Relaxed structures from a DFT study of cymene adsorbed on Ru(10-11)

They can include metastable forms and reference structures, such as a clean host or a free molecule. Learned potentials proposed many of the starting structures, and made any amorphous part.

A slab (C10H14Ru96), relaxed in rev-vdW-DF2 with the first 48 atoms held:
120
Lattice="12.7002 0 0 -2.2867 12.4927 0 0 0 25" pbc="T T F"
Ru -0.196 1.928 6
Ru 6.154 1.928 6
Ru 1.54 4.01 6
Ru 7.89 4.01 6
Ru 3.275 6.092 6
Ru 9.625 6.092 6
Ru -1.339 8.174 6
Ru 5.011 8.174 6
Ru 0.396 10.256 6
Ru 6.746 10.256 6
Ru 2.132 12.338 6
Ru 8.482 12.338 6
Ru 2.401 1.528 6.343
Ru 8.751 1.528 6.343
Ru 4.136 3.61 6.343
Ru 10.486 3.61 6.343
Ru -0.478 5.692 6.343
Ru 5.872 5.692 6.343
Ru 1.257 7.774 6.343
Ru 7.607 7.774 6.343
Ru 2.993 9.856 6.343
Ru 9.343 9.856 6.343
Ru -1.622 11.938 6.343
Ru 4.728 11.938 6.343
Ru 4.419 1.61 8.058
Ru 10.769 1.61 8.058
Ru -0.196 3.692 8.058
Ru 6.154 3.692 8.058
Ru 1.54 5.774 8.058
Ru 7.89 5.774 8.058
Ru 3.275 7.856 8.058
Ru 9.625 7.856 8.058
Ru -1.339 9.939 8.058
Ru 5.011 9.939 8.058
Ru 0.396 12.021 8.058
Ru 6.746 12.021 8.058
Ru 0.665 1.21 8.401
Ru 7.015 1.21 8.401
Ru 2.401 3.292 8.401
Ru 8.751 3.292 8.401
Ru 4.136 5.374 8.401
Ru 10.486 5.374 8.401
Ru -0.478 7.456 8.401
Ru 5.872 7.456 8.401
Ru 1.257 9.539 8.401
Ru 7.607 9.539 8.401
Ru 2.993 11.621 8.401
Ru 9.343 11.621 8.401
Ru 2.672 1.295 10.15
Ru 7.883 7.551 10.146
Ru 3.269 9.629 10.15
Ru 9.599 9.645 10.099
Ru -1.363 11.72 10.104
Ru 9.032 1.295 10.154
Ru 4.415 3.381 10.156
Ru 10.758 3.376 10.157
Ru -0.209 5.469 10.158
Ru 6.148 5.458 10.155
Ru 1.525 7.549 10.157
Ru 5.008 11.715 10.155
Ru 5.27 0.899 10.481
Ru 11.632 0.894 10.473
Ru 0.657 2.996 10.482
Ru 7.013 2.976 10.48
Ru 2.387 5.077 10.492
Ru 8.746 5.066 10.479
Ru 4.117 7.146 10.487
Ru 10.499 7.161 10.507
Ru -0.497 9.23 10.515
Ru 5.854 9.225 10.478
Ru 1.244 11.29 10.493
Ru 7.604 11.303 10.47
Ru 0.984 0.93 12.128
Ru 7.328 0.958 12.147
Ru 2.709 3.03 12.145
Ru 9.053 3.028 12.143
Ru 4.444 5.118 12.145
Ru 10.781 5.091 12.144
Ru 6.179 7.2 12.142
Ru 7.929 9.278 12.13
Ru 3.319 11.382 12.133
Ru 9.642 11.371 12.114
Ru -0.208 7.186 12.2
Ru 1.573 9.331 12.16
Ru 3.552 0.599 12.425
Ru 9.897 0.572 12.425
Ru 11.63 2.631 12.421
Ru 5.278 2.663 12.429
Ru 0.664 4.678 12.434
Ru 7.009 4.74 12.429
Ru 8.718 6.816 12.415
Ru 4.197 8.926 12.419
Ru 5.883 10.991 12.424
Ru 2.444 6.793 12.455
Ru 10.461 8.899 12.537
Ru -0.483 10.994 12.557
C 1.094 7.922 14.156
H 10.44 5.47 14.339
C 1.399 9.337 14.299
C -0.243 7.383 14.366
H 1.932 7.236 14.469
C -1.33 8.367 14.462
C -1.041 9.794 14.539
C 0.316 10.303 14.509
H 0.324 5.338 14.707
H 2.369 9.584 14.744
H 10.47 8.039 14.993
H -1.787 10.413 15.043
H 1.563 12.02 14.958
C -0.33 6.103 15.205
C 10.968 5.518 15.322
C 0.653 11.521 15.342
H -0.164 12.254 15.352
H 11.002 4.493 15.716
H 10.329 6.12 15.989
H 0.86 11.219 16.387
C 0.246 6.343 16.612
H 1.301 6.653 16.578
H -0.326 7.132 17.127
H 0.181 5.426 17.215

A slab (C10H14Ru96), relaxed in rev-vdW-DF2 with the first 48 atoms held:
120
Lattice="12.7002 0 0 -2.2867 12.4927 0 0 0 25" pbc="T T F"
Ru -0.196 1.928 6
Ru 6.154 1.928 6
Ru 1.54 4.01 6
Ru 7.89 4.01 6
Ru 3.275 6.092 6
Ru 9.625 6.092 6
Ru -1.339 8.174 6
Ru 5.011 8.174 6
Ru 0.396 10.256 6
Ru 6.746 10.256 6
Ru 2.132 12.338 6
Ru 8.482 12.338 6
Ru 2.401 1.528 6.343
Ru 8.751 1.528 6.343
Ru 4.136 3.61 6.343
Ru 10.486 3.61 6.343
Ru -0.478 5.692 6.343
Ru 5.872 5.692 6.343
Ru 1.257 7.774 6.343
Ru 7.607 7.774 6.343
Ru 2.993 9.856 6.343
Ru 9.343 9.856 6.343
Ru -1.622 11.938 6.343
Ru 4.728 11.938 6.343
Ru 4.419 1.61 8.058
Ru 10.769 1.61 8.058
Ru -0.196 3.692 8.058
Ru 6.154 3.692 8.058
Ru 1.54 5.774 8.058
Ru 7.89 5.774 8.058
Ru 3.275 7.856 8.058
Ru 9.625 7.856 8.058
Ru -1.339 9.939 8.058
Ru 5.011 9.939 8.058
Ru 0.396 12.021 8.058
Ru 6.746 12.021 8.058
Ru 0.665 1.21 8.401
Ru 7.015 1.21 8.401
Ru 2.401 3.292 8.401
Ru 8.751 3.292 8.401
Ru 4.136 5.374 8.401
Ru 10.486 5.374 8.401
Ru -0.478 7.456 8.401
Ru 5.872 7.456 8.401
Ru 1.257 9.539 8.401
Ru 7.607 9.539 8.401
Ru 2.993 11.621 8.401
Ru 9.343 11.621 8.401
Ru 2.678 1.296 10.145
Ru 4.409 3.378 10.144
Ru 10.761 3.386 10.149
Ru -0.199 5.46 10.148
Ru 1.525 7.546 10.148
Ru 7.886 7.547 10.148
Ru 9.617 9.624 10.148
Ru -1.346 11.706 10.149
Ru 9.026 1.298 10.16
Ru 6.146 5.462 10.154
Ru 3.27 9.629 10.157
Ru 5.008 11.706 10.152
Ru 5.27 0.898 10.483
Ru 11.624 0.898 10.481
Ru 0.691 2.971 10.494
Ru 6.994 2.981 10.488
Ru 2.409 5.046 10.49
Ru 8.74 5.059 10.484
Ru 4.131 7.145 10.482
Ru 10.479 7.144 10.475
Ru -0.484 9.225 10.483
Ru 5.866 9.226 10.479
Ru 1.245 11.32 10.486
Ru 7.602 11.31 10.477
Ru 0.936 0.938 12.135
Ru 7.343 0.947 12.141
Ru 9.065 3.033 12.142
Ru 10.786 5.124 12.143
Ru 4.446 5.175 12.142
Ru -0.182 7.21 12.146
Ru 6.179 7.219 12.137
Ru 1.566 9.287 12.141
Ru 7.909 9.29 12.144
Ru 3.302 11.348 12.131
Ru 9.63 11.364 12.139
Ru 2.697 3.013 12.183
Ru 9.9 0.576 12.433
Ru 11.628 2.669 12.421
Ru 0.645 4.755 12.413
Ru 7.053 4.784 12.421
Ru 2.378 6.832 12.418
Ru 8.752 6.843 12.423
Ru 4.133 8.903 12.433
Ru 10.471 8.905 12.423
Ru -0.51 10.954 12.427
Ru 5.873 10.98 12.429
Ru 3.544 0.497 12.533
Ru 5.383 2.678 12.541
C 2.966 2.671 14.329
C 4.158 3.501 14.411
C 5.595 1.544 14.497
H -0.012 11.042 14.511
C 4.426 0.667 14.558
C 3.101 1.22 14.581
H 4.013 4.579 14.581
H 6.568 1.093 14.731
C 5.459 2.959 14.678
H 2.038 3.137 14.688
H 1.021 0.819 14.846
H 6.591 4.814 14.777
H 2.304 12.157 14.964
H 7.538 3.325 15.135
C 6.557 3.806 15.255
C 1.969 0.568 15.371
C -0.229 11.543 15.488
H -1.166 11.122 15.876
H 0.594 11.23 16.152
H 6.387 3.99 16.331
C 1.904 1.177 16.785
H 1.754 2.265 16.757
H 2.84 0.975 17.331
H 1.074 0.735 17.355

A slab (C10H14Ru96), relaxed in rev-vdW-DF2 with the first 48 atoms held:
120
Lattice="12.7002 0 0 -2.2867 12.4927 0 0 0 25" pbc="T T F"
Ru -0.196 1.928 6
Ru 6.154 1.928 6
Ru 1.54 4.01 6
Ru 7.89 4.01 6
Ru 3.275 6.092 6
Ru 9.625 6.092 6
Ru -1.339 8.174 6
Ru 5.011 8.174 6
Ru 0.396 10.256 6
Ru 6.746 10.256 6
Ru 2.132 12.338 6
Ru 8.482 12.338 6
Ru 2.401 1.528 6.343
Ru 8.751 1.528 6.343
Ru 4.136 3.61 6.343
Ru 10.486 3.61 6.343
Ru -0.478 5.692 6.343
Ru 5.872 5.692 6.343
Ru 1.257 7.774 6.343
Ru 7.607 7.774 6.343
Ru 2.993 9.856 6.343
Ru 9.343 9.856 6.343
Ru -1.622 11.938 6.343
Ru 4.728 11.938 6.343
Ru 4.419 1.61 8.058
Ru 10.769 1.61 8.058
Ru -0.196 3.692 8.058
Ru 6.154 3.692 8.058
Ru 1.54 5.774 8.058
Ru 7.89 5.774 8.058
Ru 3.275 7.856 8.058
Ru 9.625 7.856 8.058
Ru -1.339 9.939 8.058
Ru 5.011 9.939 8.058
Ru 0.396 12.021 8.058
Ru 6.746 12.021 8.058
Ru 0.665 1.21 8.401
Ru 7.015 1.21 8.401
Ru 2.401 3.292 8.401
Ru 8.751 3.292 8.401
Ru 4.136 5.374 8.401
Ru 10.486 5.374 8.401
Ru -0.478 7.456 8.401
Ru 5.872 7.456 8.401
Ru 1.257 9.539 8.401
Ru 7.607 9.539 8.401
Ru 2.993 11.621 8.401
Ru 9.343 11.621 8.401
Ru 2.682 1.293 10.149
Ru 6.149 5.468 10.146
Ru 7.88 7.551 10.131
Ru 9.61 9.627 10.127
Ru -1.353 11.707 10.145
Ru 5.007 11.707 10.147
Ru 9.022 1.298 10.154
Ru 4.416 3.376 10.15
Ru 10.764 3.389 10.155
Ru -0.209 5.47 10.195
Ru 1.532 7.543 10.153
Ru 3.271 9.63 10.153
Ru 5.279 0.893 10.481
Ru 11.626 0.91 10.479
Ru 0.654 2.99 10.477
Ru 7.008 2.98 10.479
Ru 2.384 5.064 10.48
Ru 8.763 5.061 10.489
Ru 4.121 7.137 10.481
Ru 10.473 7.144 10.517
Ru -0.479 9.213 10.482
Ru 5.869 9.216 10.474
Ru 1.251 11.308 10.479
Ru 7.614 11.306 10.473
Ru 0.972 0.956 12.141
Ru 7.321 0.953 12.144
Ru 2.729 3.018 12.128
Ru 9.034 3.021 12.142
Ru 4.439 5.117 12.143
Ru 6.167 7.199 12.144
Ru 1.582 9.307 12.139
Ru 7.871 9.317 12.132
Ru 3.301 11.367 12.144
Ru 9.647 11.374 12.14
Ru -0.185 7.217 12.206
Ru 10.816 5.121 12.259
Ru 3.539 0.572 12.425
Ru 9.89 0.567 12.423
Ru 11.613 2.606 12.416
Ru 5.279 2.661 12.427
Ru 0.731 4.692 12.446
Ru 6.982 4.73 12.415
Ru 2.445 6.839 12.42
Ru 4.143 8.908 12.425
Ru -0.479 11.014 12.416
Ru 5.867 10.989 12.428
Ru 8.714 6.816 12.478
Ru 10.472 8.93 12.495
H 0.886 3.832 14.3
C -0.549 6.831 14.324
C 11.29 5.636 14.385
C 9.847 5.866 14.355
C -1.142 8.158 14.416
C 9.274 7.19 14.523
C 10.144 8.367 14.595
H 9.234 5.032 14.705
H 0.43 6.749 14.806
H -0.473 8.955 14.753
H 11.174 3.599 15.055
H 8.325 7.251 15.069
H 8.635 9.804 15.183
C 0.524 4.197 15.302
C 11.732 4.514 15.34
H 10.303 10.408 15.32
C 9.667 9.521 15.447
H 1.154 5.038 15.624
H 0.753 3.341 15.956
H 9.68 9.23 16.514
C 11.341 4.888 16.782
H 10.258 5.044 16.881
H -0.851 5.817 17.09
H 11.637 4.092 17.481

A slab (C10H14Ru96), relaxed in rev-vdW-DF2 with the first 48 atoms held:
120
Lattice="12.7002 0 0 -2.2867 12.4927 0 0 0 25" pbc="T T F"
Ru -0.196 1.928 6
Ru 6.154 1.928 6
Ru 1.54 4.01 6
Ru 7.89 4.01 6
Ru 3.275 6.092 6
Ru 9.625 6.092 6
Ru -1.339 8.174 6
Ru 5.011 8.174 6
Ru 0.396 10.256 6
Ru 6.746 10.256 6
Ru 2.132 12.338 6
Ru 8.482 12.338 6
Ru 2.401 1.528 6.343
Ru 8.751 1.528 6.343
Ru 4.136 3.61 6.343
Ru 10.486 3.61 6.343
Ru -0.478 5.692 6.343
Ru 5.872 5.692 6.343
Ru 1.257 7.774 6.343
Ru 7.607 7.774 6.343
Ru 2.993 9.856 6.343
Ru 9.343 9.856 6.343
Ru -1.622 11.938 6.343
Ru 4.728 11.938 6.343
Ru 4.419 1.61 8.058
Ru 10.769 1.61 8.058
Ru -0.196 3.692 8.058
Ru 6.154 3.692 8.058
Ru 1.54 5.774 8.058
Ru 7.89 5.774 8.058
Ru 3.275 7.856 8.058
Ru 9.625 7.856 8.058
Ru -1.339 9.939 8.058
Ru 5.011 9.939 8.058
Ru 0.396 12.021 8.058
Ru 6.746 12.021 8.058
Ru 0.665 1.21 8.401
Ru 7.015 1.21 8.401
Ru 2.401 3.292 8.401
Ru 8.751 3.292 8.401
Ru 4.136 5.374 8.401
Ru 10.486 5.374 8.401
Ru -0.478 7.456 8.401
Ru 5.872 7.456 8.401
Ru 1.257 9.539 8.401
Ru 7.607 9.539 8.401
Ru 2.993 11.621 8.401
Ru 9.343 11.621 8.401
Ru 9.024 1.295 10.148
Ru -0.201 5.465 10.144
Ru 1.534 7.544 10.144
Ru 7.88 7.552 10.148
Ru 3.271 9.627 10.149
Ru 9.621 9.623 10.148
Ru -1.353 11.709 10.149
Ru 5.006 11.71 10.148
Ru 2.676 1.298 10.16
Ru 4.415 3.377 10.152
Ru 10.762 3.382 10.154
Ru 6.146 5.46 10.157
Ru 5.272 0.897 10.477
Ru 11.625 0.903 10.484
Ru 0.655 2.995 10.489
Ru 7.009 2.979 10.479
Ru 2.393 5.067 10.484
Ru 8.744 5.06 10.482
Ru 4.116 7.148 10.486
Ru 10.498 7.132 10.49
Ru -0.47 9.197 10.493
Ru 5.866 9.226 10.483
Ru 1.25 11.308 10.481
Ru 7.6 11.31 10.475
Ru 0.976 0.949 12.142
Ru 7.314 0.959 12.145
Ru 2.718 3.017 12.141
Ru 9.04 3.033 12.137
Ru 4.46 5.119 12.132
Ru 10.739 5.106 12.143
Ru 6.175 7.198 12.141
Ru 1.574 9.322 12.136
Ru 7.903 9.292 12.145
Ru 3.297 11.386 12.138
Ru 9.643 11.372 12.143
Ru -0.153 7.216 12.179
Ru 3.544 0.569 12.433
Ru 9.873 0.571 12.423
Ru 11.592 2.611 12.422
Ru 5.284 2.657 12.429
Ru 7.015 4.742 12.433
Ru 8.736 6.842 12.418
Ru 4.162 8.94 12.427
Ru 10.466 8.921 12.413
Ru -0.492 10.986 12.421
Ru 5.867 11.001 12.423
Ru 0.665 4.635 12.543
Ru 2.475 6.835 12.532
C 0.212 7.027 14.325
C -0.381 5.7 14.406
C 1.81 4.656 14.51
H 4.148 8.423 14.504
H 11.233 5.642 14.574
C 2.453 5.97 14.57
C 1.662 7.167 14.576
H 2.435 3.787 14.747
C 0.395 4.524 14.681
H -0.421 7.851 14.68
H 11.484 3.067 14.785
H 1.689 9.293 14.773
H 3.467 5.998 14.979
H 0.422 2.417 15.149
C -0.234 3.291 15.263
C 2.094 8.42 15.334
C 3.602 8.602 15.465
H 3.85 9.615 15.808
H 4.042 7.878 16.172
H -0.447 3.43 16.338
H 0.364 8.401 16.695
C 1.462 8.433 16.738
H 1.807 7.565 17.322
H 1.751 9.346 17.279
